Relaxed structures: P63/mmc Sr(0001) on P21/c MoO2(10-1)

7 cells of Sr(0001) on 4 of MoO2(10-1), with [1-540] along [101]; the film is strained by −0.7% and −1.5% in the plane and +0.2% along its normal. The learned potential PET-MAD placed the film on the substrate, for up to three pairs of terminations. DFT then relaxed up to 6 Å on each side of the interface, with the rest of the substrate held and the rest of the film rigid, and the same atoms of each slab alone.

The strained slab of P63/mmc Sr(0001) alone (Sr28), relaxed in r2SCAN+rVV10:
28
Lattice="0 11.1374 0 -9.7303 -5.5687 0 0 0 24" pbc="T T F"
Sr -7.908 -2.594 6.781
Sr -3.738 -1.799 6.781
Sr -6.518 1.383 6.781
Sr -2.348 2.179 6.781
Sr -9.298 4.566 6.781
Sr -5.128 5.361 6.781
Sr -0.958 6.157 6.781
Sr -6.054 -1.034 10.239
Sr -1.883 -0.238 10.239
Sr -8.834 2.148 10.239
Sr -4.664 2.944 10.239
Sr -0.493 3.739 10.239
Sr -7.444 6.126 10.239
Sr -3.273 6.921 10.239
Sr -7.928 -2.591 13.761
Sr -3.758 -1.796 13.761
Sr -6.538 1.387 13.761
Sr -2.368 2.182 13.761
Sr -9.319 4.569 13.761
Sr -5.148 5.364 13.761
Sr -0.978 6.16 13.761
Sr -6.066 -1.016 17.219
Sr -1.896 -0.221 17.219
Sr -8.847 2.166 17.219
Sr -4.676 2.961 17.219
Sr -0.506 3.757 17.219
Sr -7.457 6.143 17.219
Sr -3.286 6.939 17.219
